Relaxed structures: P42/nmc HgI2(001) on P63mc CdS(11-20)

5 cells of HgI2(001) on 2 of CdS(11-20), with [2-10] along [1-101]; the film is strained by +3.2% and −2.9% in the plane and −0.1% along its normal. The learned potential PET-MAD placed the film on the substrate, for up to three pairs of terminations. DFT then relaxed up to 6 Å on each side of the interface, with the rest of the substrate held and the rest of the film rigid, and the same atoms of each slab alone.

The interface (36 Cd, 20 Hg, 40 I and 36 S atoms), relaxed in r2SCAN+rVV10:
132
Lattice="6.7608 7.1867 0 -6.7608 7.1867 0 0 0 56" pbc="T T F"
S 0.743 2.268 6.953
S -2.638 4.917 6.957
S 4.123 4.918 6.957
S 0.743 9.455 6.953
Cd -0.332 4.382 7.572
Cd -3.713 9.989 7.572
Cd 3.048 9.989 7.572
Cd -0.332 11.569 7.572
Cd -0.008 1.165 9.075
Cd -3.39 6.02 9.078
Cd 3.371 6.02 9.078
Cd -0.008 8.352 9.075
S 0.806 5.948 9.174
S -2.574 8.425 9.175
S 4.187 8.425 9.175
S 0.806 13.135 9.174
S 0.809 2.373 11.196
S -2.571 4.813 11.198
S 4.19 4.813 11.198
S 0.809 9.56 11.196
Cd -0.023 4.767 11.268
Cd -3.404 9.604 11.268
Cd 3.357 9.604 11.268
Cd -0.023 11.954 11.268
Cd 0.003 1.198 13.294
Cd -3.378 5.989 13.294
S 0.842 5.989 13.294
Cd 3.383 5.989 13.294
S -2.538 8.384 13.294
Cd 0.003 8.384 13.294
S 4.223 8.384 13.294
S 0.842 13.176 13.294
S 0.842 2.396 15.368
S -2.538 4.791 15.368
Cd 0.003 4.791 15.368
S 4.223 4.791 15.368
Cd -3.378 9.582 15.368
S 0.842 9.582 15.368
Cd 3.383 9.582 15.368
Cd 0.003 11.978 15.368
Cd 0.003 1.198 17.443
Cd -3.378 5.989 17.443
S 0.842 5.989 17.443
Cd 3.383 5.989 17.443
S -2.538 8.384 17.443
Cd 0.003 8.384 17.443
S 4.223 8.384 17.443
S 0.842 13.176 17.443
S 0.835 2.38 19.522
S -2.557 4.798 19.529
Cd -0.011 4.776 19.482
S 4.212 4.811 19.529
Cd -3.377 9.597 19.495
S 0.82 9.551 19.542
Cd 3.363 9.586 19.487
Cd -0.003 11.952 19.482
Cd -0.012 1.152 21.598
Cd -3.364 6.016 21.634
S 0.826 5.951 21.58
Cd 3.379 5.99 21.645
S -2.539 8.413 21.584
S 4.189 8.404 21.584
S 0.833 13.131 21.575
Cd 0.019 8.358 21.671
Cd -0.272 4.383 23.207
Cd 3.14 10.009 23.215
Cd -0.279 11.613 23.239
Cd -3.688 9.854 23.298
S 0.71 2.205 23.746
S 4.125 4.843 23.745
S -2.583 4.971 23.775
S 0.813 9.481 23.776
I 1.637 11.964 26.704
I 4.438 6.399 26.842
I 0.362 7.548 26.785
I -3.592 9.111 26.757
I -0.998 3.352 26.944
Hg 3.735 4.139 28.413
Hg -4.415 6.856 28.424
Hg 0.974 9.72 28.423
Hg -0.337 5.494 28.616
Hg 5.065 8.364 28.702
I -0.955 10.673 30.242
I 0.492 0.612 30.345
I 1.805 4.886 30.333
I -2.364 6.393 30.325
I 3.015 9.306 30.348
I -0.953 3.476 33.062
I 4.455 6.351 33.062
I 0.399 7.788 33.062
I -3.658 9.226 33.062
I 1.751 12.1 33.062
Hg 1.075 2.744 34.889
Hg -2.981 4.181 34.889
Hg 2.427 7.056 34.889
Hg -1.629 8.493 34.889
Hg -0.277 12.805 34.889
I 0.386 0.594 36.595
I 1.738 4.906 36.595
I -2.318 6.344 36.595
I 3.09 9.219 36.595
I -0.966 10.656 36.595
I -0.949 3.464 39.349
I 4.46 6.338 39.349
I 0.403 7.776 39.349
I -3.653 9.213 39.349
I 1.755 12.088 39.349
Hg 3.774 4.185 41.054
Hg -0.283 5.622 41.054
Hg -4.339 7.059 41.054
Hg 5.126 8.497 41.054
Hg 1.07 9.934 41.054
I 0.396 0.586 42.88
I 1.749 4.898 42.88
I -2.308 6.335 42.88
I 3.101 9.21 42.88
I -0.956 10.647 42.88
I -0.948 3.474 45.567
I 4.46 6.349 45.567
I 0.404 7.786 45.567
I -3.653 9.223 45.567
I 1.756 12.098 45.567
Hg 1.075 2.728 47.39
Hg -2.982 4.166 47.39
Hg 2.427 7.04 47.39
Hg -1.63 8.478 47.39
Hg -0.278 12.79 47.39
I 0.392 0.583 49.09
I 1.744 4.895 49.09
I -2.312 6.332 49.09
I 3.096 9.207 49.09
I -0.96 10.644 49.09

The strained slab of P42/nmc HgI2(001) alone (20 Hg and 40 I atoms), relaxed in r2SCAN+rVV10:
60
Lattice="6.7608 7.1867 0 -6.7608 7.1867 0 0 0 35.84" pbc="T T F"
I -0.971 3.456 6.802
I 4.444 6.33 6.799
I 0.377 7.768 6.798
I -3.669 9.205 6.8
I 1.731 12.08 6.8
Hg 3.793 4.171 8.503
Hg -0.263 5.609 8.502
Hg -4.32 7.046 8.503
Hg 5.146 8.481 8.502
Hg 1.087 9.92 8.503
I 0.4 0.563 10.328
I 1.753 4.881 10.327
I -2.304 6.316 10.328
I 3.103 9.188 10.326
I -0.953 10.628 10.328
I -0.954 3.434 13.014
I 4.455 6.309 13.014
I 0.399 7.746 13.014
I -3.658 9.184 13.014
I 1.751 12.058 13.014
Hg 1.075 2.702 14.84
Hg -2.981 4.139 14.84
Hg 2.427 7.014 14.84
Hg -1.629 8.451 14.84
Hg -0.277 12.763 14.84
I 0.386 0.552 16.546
I 1.738 4.864 16.546
I -2.318 6.302 16.546
I 3.09 9.176 16.546
I -0.966 10.614 16.546
I -0.949 3.422 19.301
I 4.46 6.296 19.301
I 0.403 7.734 19.301
I -3.653 9.171 19.301
I 1.755 12.046 19.301
Hg 3.774 4.143 21.006
Hg -0.283 5.58 21.006
Hg -4.339 7.017 21.006
Hg 5.126 8.455 21.006
Hg 1.069 9.892 21.006
I 0.396 0.543 22.832
I 1.749 4.855 22.832
I -2.308 6.293 22.832
I 3.101 9.167 22.832
I -0.956 10.605 22.832
I -0.949 3.432 25.519
I 4.46 6.307 25.519
I 0.404 7.744 25.519
I -3.653 9.181 25.519
I 1.756 12.056 25.519
Hg 1.074 2.686 27.342
Hg -2.982 4.124 27.342
Hg 2.426 6.998 27.342
Hg -1.63 8.436 27.342
Hg -0.278 12.748 27.342
I 0.392 0.54 29.042
I 1.744 4.852 29.042
I -2.312 6.29 29.042
I 3.096 9.164 29.042
I -0.96 10.602 29.042
